Relaxed structures: amorphous B51N35C14 at 2.341 g/cm³

A learned potential made each cell by melting and quenching, and DFT then relaxed it at 0 K.

A cell of the glass, at a fixed density (51 B, 14 C and 35 N atoms), relaxed in r2SCAN+rVV10:
100
Lattice="9.5026 0 0 0 9.5026 0 0 0 9.5026" pbc="T T T"
B 4.355 6.055 0.304
B 8.581 3.446 0.38
B 9.148 0.15 0.507
C 1.997 3.066 0.456
C 0.767 1.104 0.57
B 4.26 0.824 0.706
N 3.182 5.299 0.677
B 5.823 2.797 0.908
N 4.569 7.322 1.027
B 8.02 7.287 1.006
B 5.893 7.9 1.213
B 9.157 5.234 1.283
B 3.33 7.984 1.274
N 4.764 1.961 1.437
B 2.063 5.897 1.425
N 2.062 7.344 1.524
C 8.992 8.403 1.504
N 3.456 9.416 1.528
N 7.986 6.018 1.703
N 1.597 2.946 1.841
B 0.782 1.765 1.916
B 8.026 2.995 1.883
C 6.635 3.732 1.865
B 1.004 8.242 1.961
N 0.903 5.261 2.067
B 6.83 5.302 2.055
N 6.442 8.612 2.436
B 7.865 9.005 2.522
C 2.783 0.316 2.631
B 0.914 3.952 2.675
B 4.319 2.174 2.774
N 1.54 9.322 2.82
B 5.639 4.159 2.926
B 8.953 2.058 3.005
N 5.763 5.59 3.032
N 3.325 1.317 3.382
B 0.595 0.803 3.506
N 4.657 3.351 3.491
C 8.43 0.405 3.748
B 5.787 8.717 3.791
C 9.45 3.337 3.953
B 4.909 6.279 3.973
N 4.845 7.722 4.289
B 7.25 1.214 4.536
B 2.695 1.839 4.594
B 4.021 3.922 4.618
N 6.045 0.393 4.656
B 8.767 8.637 4.744
C 1.294 1.321 4.818
B 8.15 3.718 4.769
N 4.086 5.361 4.814
B 8.615 6.193 5.033
N 7.91 7.494 5.026
N 0.549 6.166 5.135
N 7.284 2.567 5.167
B 0.742 2.664 5.17
N 7.82 5.001 5.314
B 1.308 7.406 5.33
N 3.218 2.973 5.357
B 3.934 8.115 5.403
N 0.533 8.57 5.372
N 2.729 7.317 5.503
B 3.109 5.919 5.701
B 0.881 0.34 5.885
B 5.349 0.546 5.94
B 6.302 2.814 6.244
B 6.844 5.19 6.372
B 0.895 5.537 6.382
B 7.472 7.583 6.43
N 4.32 9.135 6.382
N 1.085 2.925 6.657
B 2.726 3.264 6.693
N 5.677 1.647 6.809
N 5.981 4.124 6.795
C 0.871 4.234 7.091
B 2.46 5.194 7.122
N 6.854 6.457 7.076
N 0.44 0.649 7.205
N 7.685 8.755 7.238
B 8.676 0.208 7.681
B 1.03 1.855 7.733
B 4.93 4.508 7.796
B 3.856 9.21 7.823
C 3.42 4.006 7.863
C 1.299 6.209 7.852
B 2.024 7.44 8.104
B 5.438 1.591 8.219
N 2.845 8.401 8.309
B 0.487 4.983 8.352
B 6.341 6.509 8.447
B 7.255 8.835 8.648
N 5.259 5.596 8.75
N 4.531 0.63 8.783
C 7.996 0.622 9.069
N 6.239 2.466 9.079
C 1.417 2.008 9.213
B 7.636 2.116 9.212
B 2.881 4.108 9.373
N 9.119 4.67 9.419
C 6.852 7.601 9.472

A cell of the glass, at a fixed density (51 B, 14 C and 35 N atoms), relaxed in r2SCAN+rVV10:
100
Lattice="9.5026 0 0 0 9.5026 0 0 0 9.5026" pbc="T T T"
N 5.194 3.456 0.117
N 4.412 1.182 0.221
C 3.103 5.108 0.531
N 9.014 7.331 0.506
B 0.647 0.741 0.671
B 8.541 6.003 0.717
B 4.334 2.514 0.769
C 2.128 0.633 0.962
B 2.501 8.584 1.025
B 2.313 3.85 1.144
N 0.83 3.823 1.29
N 3.186 2.794 1.642
B 8.714 8.306 1.591
N 9.352 0.074 1.697
N 7.738 5.695 1.847
B 2.774 1.457 2.149
B 9.477 3.128 2.247
C 3.354 5.399 2.247
B 7.208 4.447 2.274
N 5.584 6.869 2.31
B 7.022 6.856 2.306
C 3.283 8.121 2.274
B 4.952 5.604 2.403
N 8.003 3.236 2.454
B 4.92 8.12 2.47
N 7.749 8.018 2.563
N 5.829 4.507 2.704
B 2.963 6.745 2.84
B 9.228 0.833 2.903
N 0.571 2.023 3.063
B 7.253 2.12 3.059
N 5.643 9.206 3.105
N 3.529 0.936 3.304
B 5.008 0.988 3.295
B 2.985 4.23 3.307
N 5.83 2.173 3.355
B 5.241 3.474 3.444
N 7.892 0.899 3.512
B 3.398 9.005 3.533
B 7.14 9.025 3.475
N 1.67 3.967 3.898
B 1.275 2.561 4.161
N 4.017 3.718 4.168
C 2.634 7.034 4.496
B 1.231 4.878 4.836
C 3.568 8.02 4.804
C 1.509 6.397 4.885
N 7.522 8.656 4.99
B 8.074 0.703 5.242
B 9.092 8.329 5.322
C 0.004 0.195 5.501
B 3.984 3.175 5.484
B 1.786 1.849 5.597
C 0.343 6.98 5.687
N 5.75 6.639 5.821
B 4.741 7.756 5.882
B 6.56 8.07 5.926
N 0.426 4.498 6.009
N 7.359 1.746 6.064
B 5.921 1.918 6.111
N 5.307 3.244 6.129
N 1.137 0.71 6.196
N 3.017 2.347 6.192
B 9.076 5.711 6.154
N 4.984 0.883 6.445
B 5.46 9.061 6.849
B 3.687 1.255 6.869
N 7.945 5.748 6.987
B 6.84 6.716 6.981
B 7.961 2.447 7.151
B 5.71 4.046 7.176
B 1.095 6.965 7.151
B 1.102 4.493 7.324
B 1.552 0.041 7.385
B 5.187 6.427 7.39
C 4.521 7.867 7.675
N 7.02 3.612 7.845
N 1.671 5.786 7.801
N 2.922 0.411 7.89
N 4.872 5.082 7.852
B 6.886 8.193 7.859
B 9.474 2.312 8.055
B 7.885 4.793 8.062
C 1.173 8.2 8.12
N 0.886 3.444 8.271
B 3.264 8.397 8.254
N 8.131 8.835 8.264
C 5.568 8.726 8.424
B 8.092 0.671 8.809
B 9.233 8.06 8.755
B 6.409 2.837 9.045
N 9.443 1.276 9.05
B 2.344 6.158 9.094
B 5.591 0.587 9.16
C 6.84 1.417 9.171
B 4.44 4.63 9.171
C 2.264 7.728 9.233
B 3.105 0.837 9.343
N 8.669 4.898 9.252
B 0.279 4.056 9.486

A cell of the glass, at a fixed density (51 B, 14 C and 35 N atoms), relaxed in r2SCAN+rVV10:
100
Lattice="9.5026 0 0 0 9.5026 0 0 0 9.5026" pbc="T T T"
N 1.701 5.26 0.039
N 5.122 1.441 0.18
B 1.974 9.195 0.2
B 5.633 4.353 0.425
C 8.981 6.384 0.436
C 8.967 3.945 0.571
B 1.052 4.111 0.614
C 8.237 5.199 0.553
N 0.77 8.5 0.747
C 6.763 5.356 0.809
N 3.327 9.111 0.752
C 8.295 0.6 0.941
C 4.069 4.633 0.88
B 1.256 1.669 1.068
N 1.873 3.041 1.079
B 5.643 7.726 1.113
C 9.082 1.72 1.256
B 3.242 3.305 1.31
B 0.011 7.322 1.508
B 5.166 1.854 1.639
B 6.957 0.425 1.809
N 6.258 8.69 1.892
B 8.741 3.057 2.004
B 3.137 9.458 2.148
N 3.965 2.376 2.17
B 6.476 5.981 2.175
N 5.111 6.75 2.199
B 4.055 5.614 2.266
B 0.875 8.908 2.287
N 1.738 0.639 2.431
N 6.268 1.556 2.518
C 0.254 7.755 2.987
B 5.324 8.175 3.025
N 4.039 8.983 3.138
N 7.312 5.891 3.292
C 8.631 3.504 3.389
N 3.285 5.389 3.488
B 3.795 2.683 3.599
B 8.445 4.971 3.72
B 1.534 1.216 3.928
B 6.204 2.14 3.874
B 2.327 4.32 4.024
N 5.048 3.044 4.227
B 8.605 2.252 4.349
C 2.416 2.692 4.287
N 6.026 7.868 4.306
B 6.893 6.755 4.376
B 0.122 7.235 4.438
B 3.757 9.417 4.427
N 0.092 1.177 4.469
N 2.379 0.153 4.814
C 9.389 5.697 4.841
B 3.384 5.92 4.95
C 7.196 1.977 5.071
B 1.042 4.719 5.081
B 5.198 3.91 5.376
B 5.662 8.492 5.522
N 4.655 9.473 5.518
B 9.369 0.277 5.597
B 1.895 8.407 5.61
N 4.413 5.098 5.746
N 7.23 6.281 5.679
N 2.672 6.999 5.745
N 0.346 8.27 5.653
B 1.838 2.644 5.807
B 8.3 5.396 5.911
B 6.298 2.804 6.146
N 0.897 3.714 6.115
C 2.459 0.325 6.31
B 7.214 1.2 6.447
B 3.905 0.141 6.717
N 1.869 1.562 6.729
B 6.48 6.66 6.753
N 5.941 7.928 6.822
B 9.246 3.431 6.96
N 8.134 4.383 6.974
B 8.683 0.646 7.097
B 4.569 5.469 7.141
B 2.387 6.554 7.129
N 6.102 1.822 7.195
B 0.26 7.973 7.211
B 6.83 4.295 7.698
N 6.048 5.607 7.708
N 1.127 6.932 7.785
C 9.172 2.171 7.872
N 3.421 5.823 7.911
B 1.093 1.539 7.97
B 5.319 8.304 8.046
N 8.994 8.889 8.009
N 4.356 9.326 8.028
B 5.792 2.165 8.582
N 6.155 3.524 8.815
B 0.787 6.244 9.031
B 6.162 6.212 9.082
N 1.614 0.963 9.176
N 5.658 7.502 9.211
B 8.869 2.615 9.27
B 3.119 5.283 9.251
B 4.202 0.372 9.361
B 9.082 9.083 9.446

A cell of the glass, at a fixed density (51 B, 14 C and 35 N atoms), relaxed in r2SCAN+rVV10:
100
Lattice="9.5026 0 0 0 9.5026 0 0 0 9.5026" pbc="T T T"
B 6.711 8.355 0.124
N 0.433 3.318 0.228
N 2.34 1.675 0.546
C 7.939 4.89 0.466
B 5.132 6.223 0.545
C 6.42 6.946 0.617
B 6.941 1.283 0.706
B 3.798 1.438 0.707
N 4.025 9.427 0.733
B 9.107 2.298 0.905
N 7.386 9.39 0.9
N 0.125 0.96 1.131
C 0.151 7.914 1.06
B 8.836 9.27 1.093
N 7.708 2.447 1.219
B 7.113 3.765 1.197
B 1.533 0.781 1.321
N 4.603 5.078 1.296
B 7.581 6.201 1.31
B 5.412 3.86 1.44
C 1.441 7.777 1.549
B 4.819 2.312 1.745
B 3.261 5.113 1.813
B 1.989 6.304 1.93
C 2.071 8.982 2.25
B 3.664 9.172 2.151
N 2.797 3.997 2.627
N 8.071 6.282 2.724
B 5.444 1.325 2.94
B 3.65 2.832 2.928
N 1.085 5.705 2.893
B 1.463 4.255 3.143
B 9.458 6.615 3.19
C 4.722 9.488 3.293
C 7.23 5.426 3.38
C 0.518 3.086 3.59
B 5.667 8.292 3.622
B 7.913 1.843 3.74
C 8.647 3.221 3.679
B 5.662 5.614 3.722
B 1.529 8.693 3.747
N 8.798 0.763 3.824
N 5.037 6.901 3.793
N 0.153 7.936 3.845
C 7.612 4.178 3.858
B 8.497 8.833 3.95
B 0.568 1.591 4.134
N 6.447 1.91 4.112
B 6.304 3.442 4.128
N 7.071 8.369 4.204
N 3.621 2.312 4.324
N 5.171 4.297 4.259
B 3.881 0.704 4.671
B 4.158 3.503 5.035
C 2.415 9.149 5.025
B 4.498 7.013 5.156
B 1.27 0.665 5.407
B 6.851 7.715 5.44
B 6.261 1.314 5.541
N 3.203 6.592 5.654
N 4.933 0.903 5.88
B 2.364 7.783 5.893
N 5.477 7.62 6.021
B 2.818 5.288 6.148
B 8.141 5.807 6.35
N 7.882 7.226 6.331
B 8.459 4.252 6.399
N 7.372 1.22 6.51
C 3.867 4.125 6.481
N 0.405 0.502 6.598
B 8.86 1.608 6.605
N 9.273 3.04 6.607
N 1.475 5.038 6.625
N 1.365 7.567 6.916
B 1.062 3.651 6.993
B 4.369 0.84 7.228
B 5.307 8.345 7.222
B 0.48 8.665 7.249
N 7.64 4.932 7.35
B 1.086 6.171 7.437
B 3.325 3.011 7.464
B 4.747 4.739 7.627
B 7.834 7.964 7.551
N 4.127 9.041 7.737
B 6.864 0.686 7.799
N 1.973 2.931 7.852
N 6.592 8.671 8.031
N 4.258 2.06 8.052
C 4.329 6.076 8.346
N 9.018 8.268 8.279
N 5.757 4.003 8.388
B 5.544 2.593 8.464
B 7.065 4.697 8.638
N 0.468 5.906 8.75
N 6.485 1.545 8.83
C 3.966 7.055 9.053
B 3.893 8.623 9.113
B 1.63 2.633 9.227
B 9.499 7.202 9.226
B 9.415 4.671 9.485

A cell of the glass, at a fixed density (51 B, 14 C and 35 N atoms), relaxed in r2SCAN+rVV10:
100
Lattice="9.5026 0 0 0 9.5026 0 0 0 9.5026" pbc="T T T"
B 4.512 3.022 0.274
C 3.231 3.979 0.271
N 4.536 8.517 0.293
N 4.604 1.535 0.496
B 0.544 1.853 0.526
N 4.927 6.044 0.486
N 5.738 3.734 0.651
N 8.56 1.17 0.922
B 5.981 5.159 0.92
B 8.638 6.046 0.883
B 8.033 9.25 1.03
B 1.633 6.722 1.097
C 2.209 9.38 1.081
C 1.888 1.307 1.232
C 0.522 5.809 1.517
B 3.611 8.558 1.524
C 7.272 5.689 1.702
B 6.227 3.042 1.8
N 2.737 2.063 1.922
B 2.742 3.613 1.862
B 4.329 1.436 1.976
B 8.499 2.094 2.173
N 7.603 3.19 2.186
C 2.792 7.25 2.172
B 1.602 8.356 2.175
N 7.492 8.476 2.195
B 6.824 7.055 2.274
N 4.563 9.439 2.527
N 5.249 2.381 2.644
B 7.956 4.532 2.627
B 0.802 5.008 2.759
B 5.938 8.67 2.814
N 0.365 8.77 2.925
B 3.312 5.951 3.022
C 2.391 4.578 3.111
B 8.602 8.106 3.218
N 9.389 1.847 3.256
B 0.565 0.64 3.405
B 5.624 7.043 3.509
C 9.093 4.598 3.721
N 4.618 5.951 3.693
B 5.563 2.562 3.997
B 4.296 9.042 3.975
N 1.871 0.559 4.144
C 2.885 9.492 4.263
B 9.421 3.135 4.394
N 6.058 3.83 4.546
C 8.191 7.263 4.489
B 5.748 8.473 4.5
B 2.361 3.921 4.576
B 5.452 5.131 4.692
B 8.87 5.759 4.763
C 6.641 7.123 4.754
B 6.595 0.308 4.986
N 6.091 1.649 4.978
N 1.303 3.075 5.032
B 6.978 2.833 5.141
N 8.348 2.644 5.399
B 8.642 8.389 5.517
N 7.929 0.141 5.553
N 3.401 4.167 5.653
B 8.729 1.317 5.845
C 6.24 6.087 5.802
B 1.577 2.063 6.012
C 9.045 5.546 6.333
N 0.555 1.123 6.395
B 3.795 2.92 6.389
N 0.279 8.202 6.377
N 2.944 1.798 6.457
B 7.468 5.375 6.577
B 3.079 4.828 6.915
B 0.166 6.878 6.934
B 1.011 9.359 6.916
N 4.971 2.958 7.233
B 5.53 6.433 7.177
B 0.348 4.512 7.261
B 3.313 0.717 7.363
B 5.521 4.214 7.465
N 6.946 4.382 7.502
N 1.813 4.61 7.63
B 5.647 1.754 7.653
N 4.385 5.333 7.676
N 4.739 0.608 7.771
N 2.209 9.329 7.802
B 7.759 3.271 8.001
N 7.064 1.953 8.21
N 9.179 3.563 8.177
N 6.078 7.269 8.183
B 0.363 6.965 8.549
B 7.386 7.672 8.7
B 1.947 3.789 8.879
B 7.668 0.992 9.074
C 0.631 2.983 9.09
N 8.514 6.822 9.147
B 2.027 8.702 9.136
B 4.678 0.357 9.217
B 4.051 5.22 9.231
N 7.604 9.058 9.179
N 1.518 7.352 9.292
B 5.153 7.354 9.367

A cell of the glass, at a fixed density (51 B, 14 C and 35 N atoms), relaxed in r2SCAN+rVV10:
100
Lattice="9.5026 0 0 0 9.5026 0 0 0 9.5026" pbc="T T T"
B 1.543 4.778 0.014
B 9.495 6.906 0.119
B 2.58 7.038 0.1
B 4.137 8.902 0.164
N 1.894 1.376 0.55
B 0.862 2.37 0.463
B 5.23 5.765 0.569
B 7.852 1.521 0.727
C 7.288 0.018 0.842
C 4.554 0.724 0.874
N 0.87 3.844 0.907
C 3.856 6.41 0.878
B 8.307 8.279 0.859
B 4.661 3.704 1.143
B 7.292 4.013 1.357
B 3.241 1.543 1.474
N 8.973 7.129 1.469
B 5.946 0.524 1.632
N 7.253 2.471 1.594
C 5.812 4.723 1.681
N 3.691 3 1.89
B 0.264 4.466 2.143
C 3.619 6.489 2.236
N 8.378 4.438 2.449
B 9.378 6.574 2.755
B 6.878 2.137 2.981
B 5.76 5.543 3.023
N 6.128 0.864 3.108
N 2.839 1.366 3.094
C 0.986 5.527 3.115
B 2.385 6.513 3.138
N 4.805 6.622 3.081
B 3.178 2.893 3.173
B 1.472 0.927 3.56
N 1.202 9.018 3.613
B 4.983 7.814 3.796
B 2.317 8.062 3.782
B 9.295 8.658 3.845
B 6.977 9.442 3.813
B 7.966 4.229 3.912
N 8.733 7.312 3.858
N 8.372 0.215 4.034
B 3.642 0.663 4.081
N 7.328 2.866 4.132
B 7.38 7.004 4.087
N 3.811 8.68 4.06
N 0.654 1.916 4.203
B 2.34 5.301 4.237
N 6.801 5.611 4.23
N 6.404 8.136 4.266
C 2.728 3.753 4.35
B 0.537 5.332 4.698
B 1.412 2.958 4.848
B 9 1.279 4.855
N 8.982 4.46 5.051
N 3.546 1.054 5.507
B 7.187 2.234 5.53
N 1.558 5.775 5.633
B 3.741 8.926 5.671
B 3.154 3.542 5.848
B 6.537 5.731 5.846
N 5.817 2.27 5.96
B 1.946 7.049 5.958
B 6.447 8.377 5.993
N 5.17 9.139 6.233
B 4.878 1.222 6.338
B 2.275 1.322 6.327
C 8.35 1.375 6.279
N 1.856 2.823 6.324
C 2.421 8.36 6.315
B 8.476 4.232 6.43
B 5.611 3.544 6.497
N 6.215 6.955 6.516
B 7.871 9.313 6.695
C 1.709 0.069 6.848
N 4.17 3.843 6.806
C 6.906 4.498 6.754
B 1.308 3.688 7.421
N 9.375 3.943 7.538
B 5.114 9.296 7.685
B 9.063 1.198 7.791
C 8.871 8.792 7.75
C 0.688 0.096 7.943
N 4.668 1.099 7.852
B 5.785 6.944 7.923
B 3.701 3.783 8.19
B 6.795 4.827 8.343
N 2.272 4.111 8.396
N 5.519 8.28 8.647
N 5.792 5.797 8.742
B 8.669 3.491 8.751
C 8.486 7.808 8.793
B 7.076 8.647 9.024
B 4.681 1.765 9.11
B 1.741 0.121 9.197
N 8.932 2.037 9.184
N 4.601 3.211 9.219
N 7.626 4.229 9.336
N 2.765 8.499 9.419
N 1.35 6.268 9.46
